Relaxed structures: amorphous As8Te64Se28

A learned potential made each cell by melting and quenching, and DFT then relaxed it at 0 K.

A cell of the glass, with its volume free (8 As, 28 Se and 64 Te atoms), relaxed in r2SCAN+rVV10:
100
Lattice="14.9911 0 0 0 14.9911 0 0 0 14.9911" pbc="T T T"
Te 9.16 0.919 0.048
Te 3.451 5.844 0.167
Se 1.506 2.181 0.399
Te 11.603 3.273 0.463
Te 6.547 6.166 0.498
Te 1.229 13.162 0.569
Te 1.162 9.431 0.897
Te 13.532 10.397 1.141
Te 10.552 6.931 1.276
Te 9.188 9.336 1.317
Se 10.862 12.483 1.252
Te 4.335 12.158 1.588
Te 7.312 4 2.111
Te 4.102 0.296 2.15
Te 6.524 8.452 2.162
Te 0.222 3.562 2.28
Te 13.007 1.775 2.486
Se 6.73 11.68 2.479
Te 4.084 3.166 2.662
Se 14.295 7.373 2.925
Te 9.938 4.719 3.039
Te 10.41 14.902 2.975
Se 6.481 0.354 3.141
As 12.476 8.966 3.221
Te 14.729 12.841 3.177
Te 2.614 6.204 3.513
Te 1.838 10.541 3.617
Se 9.243 2.145 3.948
Te 9.805 10.816 3.863
Te 3.908 8.56 4.075
Te 13.264 5.487 4.315
As 6.95 13.281 4.286
Se 1.625 1.035 4.825
Se 13.249 10.052 5.25
Te 4.738 3.272 5.339
As 7.216 4.224 5.317
As 8.743 7.606 5.29
Se 4.909 12.747 5.439
Te 1.203 13.611 5.428
Te 11.865 14.42 5.436
As 0.376 8.964 5.451
Te 14.607 2.21 5.873
Se 6.665 6.493 5.872
Te 7.699 9.946 5.914
Te 1.97 5.19 6.112
Te 10.591 12.243 6.456
Se 10.896 3.103 6.664
As 8.997 1.589 6.779
Te 14.401 6.133 6.857
Te 5.218 0.05 6.954
Se 10.438 7.228 7.037
Se 0.972 10.04 7.479
Se 7.476 3.327 7.669
Te 2.931 7.989 7.773
Te 8.24 13.331 7.768
Se 6.456 9.027 8.184
Se 3.277 14.004 8.309
Se 0.261 2.021 8.355
Te 4.418 10.431 8.494
As 9.633 8.678 8.781
Te 4.886 6.093 8.96
Te 9.402 0.459 9.145
Te 5.181 2.059 9.113
Te 11.468 3.349 9.13
Te 13.124 1.048 9.349
Te 13.83 12.779 9.373
Te 2.688 4.571 9.664
Te 0.933 6.789 9.681
Se 8.465 6.766 9.734
Se 3.193 0.585 10.035
Se 11.814 8.675 9.98
Se 11.466 12.834 10.256
Te 8.227 11.445 10.608
Te 5.638 12.174 10.659
Se 14.097 5.205 11.003
Se 2.197 12.119 11.042
Te 6.735 7.686 11.458
Te 14.767 11.23 11.576
Te 8.587 3.571 11.881
Te 11.762 10.594 11.945
Te 10.92 6.599 11.952
Se 2.922 8.323 12.08
Te 6.416 0.199 12.379
Se 0.484 0.225 12.524
Te 6.002 4.216 12.452
Te 8.342 9.558 12.707
Te 0.291 3.917 12.803
Te 2.658 13.754 12.949
Te 10.627 14.943 12.864
Te 0.446 8.232 12.961
Te 12.764 2.27 13.058
Se 5.064 2.015 13.544
Se 9.697 5.037 13.758
Te 12.275 8.268 13.796
Te 5.007 11.652 13.898
Te 4.254 8.774 14.207
Te 12.25 13.022 14.196
Se 7.342 14.097 14.463
Te 0.544 6.002 14.848
As 14.864 0.423 14.854

A cell of the glass, with its volume free (8 As, 28 Se and 64 Te atoms), relaxed in r2SCAN+rVV10:
100
Lattice="15.0434 0 0 0 15.0434 0 0 0 15.0434" pbc="T T T"
Te 13.859 9.285 0.176
Te 7.791 8.754 0.535
Te 9.52 12.916 0.522
Te 1.147 13.261 0.595
Te 9.287 3.886 0.815
Te 11.937 0.75 1.006
Te 3.29 10.077 1.191
Se 14.328 1.588 1.388
Te 8.046 0.153 1.569
Te 3.593 0.793 1.721
As 0.516 6.587 1.736
Te 4.442 3.4 2.089
Te 7.879 11.075 2.159
Se 13.254 6.532 2.4
Te 11.638 12.611 2.445
Se 7.944 5.176 2.648
Te 10.837 2.563 2.867
As 14.955 10.539 2.961
Te 0.04 14.364 3.043
Se 1.092 4.778 3.228
As 13.756 4.351 3.418
Te 1.701 8.678 3.472
Te 10.883 10.088 3.461
Te 4.535 13.018 3.554
Te 6.707 3.265 3.782
Te 5.176 7.056 3.808
Se 1.311 12.208 3.96
Te 7.217 14.031 3.97
Se 10.639 5.284 4.56
Te 2.286 0.665 4.815
Te 10.575 15.037 4.841
Te 6.567 9.208 4.89
Te 13.224 10.356 4.943
Se 0.357 2.259 5.563
Se 3.553 6.257 5.595
Te 4.704 11.139 5.614
As 9.078 6.77 5.694
Te 12.835 4.884 5.881
Te 4.484 1.581 6.443
Se 10.609 12.885 6.446
Te 1.506 9.602 6.583
Te 13.895 13.525 6.577
Se 10.461 8.293 6.849
Te 10.679 1.802 6.908
Se 14.798 7.82 6.881
Te 8.133 12.676 7.012
Te 4.658 4.75 7.369
Te 14.522 1.026 7.608
Se 8.284 5.463 7.566
Se 2.461 13.239 7.56
Te 8.089 1.863 7.815
Te 0.916 5.759 8.075
Te 5.053 13.801 8.482
Se 10.353 4.876 8.554
As 11.6 6.954 8.565
As 3.64 1.114 8.94
Te 1.48 11.426 8.965
Se 13.739 12.755 9.088
Te 8.094 14.477 9.224
Se 4.81 6.527 9.261
As 2.543 7.444 9.289
Te 11.107 13.728 9.504
Te 7.206 9.024 9.576
Te 4.48 10.116 9.613
Se 2.027 3.391 9.844
Te 11.96 10.041 9.81
Se 5.363 2.454 9.933
Se 8.575 11.142 10.073
Te 13.352 4.856 10.529
Se 10.62 7.943 10.508
Te 14.375 8.969 10.781
Te 14.883 2.535 10.863
Te 4.9 12.455 10.943
Se 1.978 6.933 11.568
Se 1.834 14.665 11.804
Te 3.771 3.087 12.035
Se 10.578 13.41 12.007
Te 13.895 12.045 12.204
Te 11.637 3.486 12.323
Se 7.861 1.338 12.442
Te 4.203 7.999 12.527
Te 7.338 8.732 12.539
As 8.395 11.168 12.51
Te 1.585 12.232 12.663
Te 13.392 7.567 13.082
Te 12.971 14.592 13.066
Te 7.254 5.181 13.489
Te 10.803 10.55 13.466
Se 9.737 1.333 13.918
Te 6.121 2.544 13.883
Te 0.522 0.532 14.012
Te 0.433 5.069 14.069
Se 4.608 11.18 14.063
Se 4.485 0.06 14.343
Te 1.564 9.108 14.294
Te 5.003 6.315 14.599
Se 2.205 3.412 14.687
Te 12.638 4.628 14.663
Te 10.399 8.09 14.837
Te 5.981 13.12 15.027

A cell of the glass, with its volume free (8 As, 28 Se and 64 Te atoms), relaxed in r2SCAN+rVV10:
100
Lattice="15.0112 0 0 0 15.0112 0 0 0 15.0112" pbc="T T T"
Te 10.002 12 0.2
Te 13.479 4.45 0.337
Te 3.135 1.106 0.528
Te 3.674 12.215 0.559
Te 7.735 5.498 1.172
Te 5.049 4.761 1.303
Se 9.086 14.984 1.397
Se 3.812 9.821 1.477
Te 5.4 1.993 1.875
Se 13.356 9.973 1.863
Te 14.534 2.203 1.952
Se 8.858 2.302 1.963
Te 12.846 12.83 2.087
Te 12.211 0.743 2.197
Te 11.416 5.126 2.205
Te 8.223 10.913 2.159
Se 0.304 13.29 2.199
Te 9.444 8.412 2.538
Te 6.972 14.054 2.602
Se 2.177 5.57 3.091
As 4.307 6.296 3.689
Te 3.599 13.809 3.835
Te 8.514 5.422 3.874
Te 11.876 9.281 3.864
Te 13.241 5.825 4.186
Te 1.013 8.012 4.198
Te 5.904 9.955 4.295
Te 8.623 2.534 4.536
Te 3.364 11.177 4.613
Te 10.142 11.89 4.559
Te 14.163 3.222 4.7
Te 8.144 14.037 5.112
Te 5.337 4.527 5.443
Te 14.337 14.569 5.423
Te 3.197 7.963 5.849
Te 14.406 9.851 5.894
Te 0.754 12.279 6.253
Se 2.954 14.662 6.253
Se 11.268 0.894 6.635
Te 3.06 3.59 6.631
Te 10.659 4.681 6.556
Se 10.581 8.451 6.594
Te 7.2 10.405 6.713
Se 11.651 12.164 6.712
Se 6.304 0.962 7.179
Se 0.164 6.154 7.437
Te 7.987 7.847 7.369
Te 4.894 13.819 7.69
Te 14.584 3.599 7.756
As 2.552 5.932 7.838
Se 8.862 3.602 7.946
Te 13.598 0.553 8.008
As 11.304 10.178 8.104
Se 11.719 6.225 8.383
As 9.817 1.351 8.461
Te 5.544 6.502 8.525
Te 9.345 13.339 8.519
Se 3.771 11.029 8.601
Se 1.347 0.146 9.031
Te 5.477 2.562 8.965
Se 9.152 10.814 9.109
Te 1.425 9.28 9.486
As 1.012 11.871 9.566
Se 13.973 8.419 9.827
Se 13.596 12.086 9.83
Te 12.823 4.405 9.855
As 5.625 10.412 9.909
Se 11.507 1.626 10.22
Se 1.753 5.626 10.158
Te 7.103 13.644 10.21
As 2.44 1.862 10.277
Te 4.716 8.026 10.645
Te 7.261 1.698 11.012
Te 8.877 5.748 11.06
Te 11.019 14.293 11.383
Se 3.565 0.137 11.54
Te 13.349 10.151 11.564
Te 0.245 2.342 12.011
Te 3.476 4.926 11.98
Se 4.756 11.356 11.992
Se 1.447 12.401 12.017
As 14.564 13.916 12.021
Te 6.844 4.307 12.189
Se 10.35 9.213 12.167
Te 7.933 8.275 12.381
Te 8.512 12.959 12.683
Te 10.935 4.79 12.869
Se 2.15 8.775 13.198
Te 4.989 1.213 13.345
Te 6.725 10.862 13.543
Te 1.193 4.661 13.575
Se 0.582 0.475 13.686
Te 9.658 2.483 13.745
Te 13.37 7.218 13.698
Se 13.252 12.803 13.737
Te 11.597 0.46 13.906
Te 4.286 8.275 14.487
Te 11.572 9.381 14.54
Te 0.893 12.058 14.949
Te 0.8 7.494 14.998

A cell of the glass, with its volume free (8 As, 28 Se and 64 Te atoms), relaxed in r2SCAN+rVV10:
100
Lattice="15.0974 0 0 0 15.0974 0 0 0 15.0974" pbc="T T T"
Se 11.624 11.479 0.286
Se 14.632 8.145 0.656
Te 3.132 13.043 0.712
Se 8.211 9.521 1.033
Te 7.111 1.485 1.323
Te 9.514 12.941 1.352
Te 3.545 1.264 1.643
Se 4.301 9.086 1.679
As 10.571 6.271 1.806
Te 1.978 5.113 1.928
Se 7.028 14.117 1.873
Se 12.704 5.184 2.075
Te 0.436 10.146 2.125
Te 6.157 10.725 2.21
Te 14.553 1.643 2.283
Te 9.523 2.34 2.538
Te 5.532 4.05 2.601
Se 11.309 8.443 2.704
Te 13.229 14.372 2.751
Te 6.598 6.569 3.15
As 9.095 9.299 3.225
Te 1.727 12.758 3.392
As 1.686 1.13 3.6
Te 10.147 11.792 3.766
Te 11.983 3.814 4.177
Se 2.077 3.353 4.314
Te 4.208 12.193 4.503
Te 5.099 14.961 4.511
Se 2.111 6.899 4.623
Se 8.953 1.417 4.879
Te 14.541 9.738 4.885
Te 14.721 6.888 5.212
Te 12.07 14.937 5.212
Se 10.47 5.357 5.315
Te 5.27 3.016 5.351
As 7.981 3.531 5.532
Te 14.7 3.772 5.795
Te 7.171 6.701 5.832
Te 7.665 12.569 5.785
Te 11.917 9.149 5.882
Te 13.497 12.947 6.478
Te 0.951 13.928 6.745
Te 3.251 6.375 6.899
Te 5.15 8.365 6.923
As 3.97 14.65 6.882
Te 8.199 10.102 7.017
Se 1.891 2.658 7.351
Se 13.21 4.808 7.747
Se 8.165 3.342 7.922
Te 5.831 13.088 7.948
Te 7.421 0.814 8.107
Te 4.707 1.834 8.052
Se 11.669 3.117 8.272
Se 12.393 9.771 8.316
Te 2.829 10.504 8.381
Te 11.25 12.07 8.725
Te 9.564 7.054 8.854
Se 10.323 0.255 9.013
Te 13.074 1.087 9.108
Se 1.153 14.472 9.245
Te 1.181 8.328 9.255
Te 0.758 2.11 9.544
Se 5.388 5.072 9.619
Te 8.732 11.145 9.555
Te 0.382 5.111 9.762
Te 7.225 6.69 10.476
As 3.794 6.645 10.59
Te 3.521 12.031 10.693
Te 14.393 12.245 10.76
Te 5.547 10.076 10.924
Se 9.853 8.273 11.081
Se 8.948 3.052 11.201
Te 12.949 5.634 11.243
Te 7.168 14.683 11.176
As 9.708 0.745 11.26
Se 2.31 5.042 11.565
Se 13.524 9.951 11.637
Se 0.488 8.826 11.653
Te 5.781 2.08 11.772
Te 3.397 0.744 12.382
Se 12.319 1.259 12.352
Te 10.275 6.074 12.585
Te 8.742 12.664 12.717
Te 1.128 12.549 12.78
Te 5.011 7.221 12.937
Te 14.601 2.159 13.194
Te 6.709 10.914 13.32
Te 4.796 13.551 13.254
As 8.353 2.702 13.619
Te 13.995 4.818 13.617
Te 12.245 13.293 13.759
Se 5.077 4.852 13.982
Se 7.397 4.773 14.457
Te 11.187 0.944 14.69
Se 10.357 3.56 14.699
Te 11.104 7.658 14.732
Te 14.731 14.006 14.721
Te 2.275 3.06 15.05
Te 1.72 7.102 14.974
Te 2.729 10.369 15.048

A cell of the glass, with its volume free (8 As, 28 Se and 64 Te atoms), relaxed in r2SCAN+rVV10:
100
Lattice="14.9464 0 0 0 14.9464 0 0 0 14.9464" pbc="T T T"
Te 5.933 0.136 0.042
Te 11.86 3.493 0.041
Te 13.453 10.643 0.045
Se 0.437 4.298 0.184
Te 12.593 6.484 0.971
Se 13.229 14.16 1.31
Te 4.102 4.486 1.461
Se 0.153 6.266 1.471
Te 7.665 6.493 1.503
Te 3.203 1.521 1.592
Te 2.8 9.812 1.754
Te 2.766 13.552 1.849
Te 10.631 13.001 2.032
Te 5.708 8.412 2.184
Se 8.215 11.817 2.432
Te 9.761 1.805 2.522
Te 6.976 14.088 2.639
Te 10.246 9.388 2.678
Te 0.59 11.218 2.903
Se 0.143 2.88 3.201
Te 6.515 4.196 3.187
Te 14.142 8.844 3.476
Te 9.662 6.785 3.601
Te 13.042 1.311 3.67
Te 4.464 13.255 4.002
Se 5.536 1.797 4.105
Se 9.135 3.612 4.138
Te 2.499 2.209 4.221
Te 2.56 6.101 4.448
Te 10.188 14.731 4.475
Te 4.881 7.6 4.676
Te 13.517 4.937 5.082
Te 13.541 12.5 5.165
Te 0.449 14.648 5.151
Se 11.02 10.184 5.305
Se 7.3 9.678 5.434
Te 0.663 7.782 5.566
Se 12.172 2.82 5.666
As 9.056 11.377 5.75
Te 11.77 6.902 6.005
As 1.848 10.826 6.109
Te 6.989 1.608 6.197
Se 2.453 13.242 6.215
Te 6.656 13.655 6.57
Se 14.568 11.068 7.014
Te 5.738 10.814 7.08
Te 5.474 4.313 7.283
Te 1.281 3.588 7.396
Te 8.55 4.868 7.548
Te 11.309 13.843 7.459
Se 7.789 7.275 7.749
Te 3.091 1.481 7.806
Se 9.045 10.952 8.204
As 11.414 11.283 8.169
Se 2.752 10.068 8.276
Te 11.295 5.358 8.459
Se 4.953 13.809 8.491
Te 5.343 6.79 8.675
Se 9.081 1.529 8.803
Se 14.292 14.256 9.08
As 9.03 13.983 9.165
Te 12.829 1.503 9.252
Te 0.264 7.078 9.592
Te 4.905 2.695 9.664
Te 14.801 3.292 9.769
As 9.949 7.937 9.864
Te 2.641 5.569 10.037
Se 12.212 8.706 10.106
Te 0.962 9.707 10.076
Te 1.562 14.663 10.23
Te 6.017 9.402 10.595
Te 6.515 13.679 10.644
Te 11.592 11.305 10.844
Se 7.058 4.167 11.116
Te 11.012 4.141 11.231
Te 8.76 10.052 11.223
Se 10.337 13.849 11.167
Te 8.591 2.226 11.257
Te 4.537 0.637 11.985
Te 9.512 6.302 11.975
Se 1.078 13.285 12.409
Te 5.839 7.373 12.518
Te 3.15 6.705 12.603
Te 14.921 5.351 12.809
Te 3.982 12.278 13.136
Se 14.095 1.369 13.311
Se 2.512 1.854 13.285
As 12.881 6.979 13.34
Se 14.321 8.941 13.319
Te 7.736 13.273 13.61
Te 5.509 4.173 14
Te 2.608 10.033 13.996
As 12.488 14.643 14.018
As 1.048 0.111 14.077
Se 10.65 1.217 14.104
Se 6.244 11.295 14.142
Te 10.819 11.315 14.255
Se 9.613 4.729 14.834
Te 9.401 9 14.796
Te 7.653 2.589 14.911

A cell of the glass, with its volume free (8 As, 28 Se and 64 Te atoms), relaxed in r2SCAN+rVV10:
100
Lattice="15.1237 0 0 0 15.1237 0 0 0 15.1237" pbc="T T T"
Te 6.179 3.415 0.411
Te 14.32 12.038 0.455
Te 4.614 13.382 0.506
Te 7.161 9.394 0.636
As 9.314 1.086 0.651
Te 13.178 8.36 0.669
Te 0.422 4.75 1.192
As 8.317 4.7 1.227
Te 10.313 12.178 1.255
Te 11.517 6.24 1.43
Se 7.022 13.126 1.357
Se 13.663 14.442 1.539
Se 7.56 0.206 2.086
Te 3.703 5.149 2.057
Te 0.232 7.439 2.107
Se 9.44 2.909 2.43
Te 3.026 13.122 2.738
Te 10.404 9.879 2.848
Te 11.46 14.085 2.842
Te 6.562 8.277 3.049
Te 3.274 10.355 2.993
Te 14.128 10.876 2.997
Se 1.294 1.602 3.185
Te 7.895 5.85 3.581
Se 3.092 7.038 3.745
Te 13.974 1.986 3.753
Te 4.566 3.072 3.917
Se 0.131 12.784 4.231
Se 8.304 10.431 4.334
As 2.047 3.36 4.655
Te 10.272 7.62 5.286
Te 8.363 1.893 5.416
Se 4.308 6.679 5.712
Te 3.47 10.393 5.742
Se 9.274 12.322 5.692
Te 13.856 15.002 5.671
Te 5.234 0.731 5.774
Te 11.44 5.168 5.844
Te 5.863 11.789 5.843
Te 2.523 15.044 6.233
Te 0.408 7.456 6.336
Te 12.095 1.738 6.846
Se 1.863 2.328 6.829
Te 0.907 11.858 6.766
Te 11.976 9.276 6.894
Te 9.301 3.999 7.123
Te 2.454 5.858 7.433
Te 9.501 10.556 7.519
Te 5.376 4.264 7.694
Se 10.786 14.818 7.73
Te 13.372 12.573 7.811
Te 8.327 0.605 7.976
Se 6.74 7.439 8.388
Te 14.971 9.039 8.544
Te 5.302 1.635 8.687
Te 6.378 11.513 8.662
Te 13.652 3.686 8.805
As 5.071 9.221 8.864
Te 3.401 14.123 9.015
Se 2.355 11.702 9.07
Se 10.28 12.125 9.318
Te 14.801 1.305 9.746
Se 0.365 5.338 9.808
Se 9.885 5.288 9.923
As 5.911 5.745 9.887
As 13.7 7.047 9.85
Te 10.19 7.976 10.311
Se 13.76 13.117 10.259
Te 11.425 1.241 10.602
Se 1.818 2.219 10.733
Se 7.85 4.524 10.816
Te 2.466 7.995 10.82
Te 8.763 0.638 11.119
Se 5.047 2.447 11.393
As 4.902 9.393 11.395
Te 13.742 10.528 11.383
Te 10.713 10.677 11.627
Te 6.527 11.773 11.846
Te 4.298 13.447 11.84
Se 6.744 7.908 11.922
Se 13.88 7.868 12.07
Te 1.561 11.085 12.195
Se 11.767 2.88 12.499
Te 0.547 13.846 12.561
Te 5.97 0.526 12.69
Te 10.28 7.067 12.908
Te 1.129 3.18 13.051
Se 4.181 5.258 13.223
Te 11.97 14.068 13.207
Te 2.267 6.958 13.351
Te 9.223 14.045 13.449
As 5.999 6.74 13.929
Se 10.614 9.315 13.997
Se 8.11 2.514 14.114
Te 12.654 1.308 14.484
Te 2.744 1.526 14.48
Te 1.117 9.877 14.656
Te 4.517 8.712 14.819
Te 13.126 4.709 14.904
Se 1.352 14.496 14.944
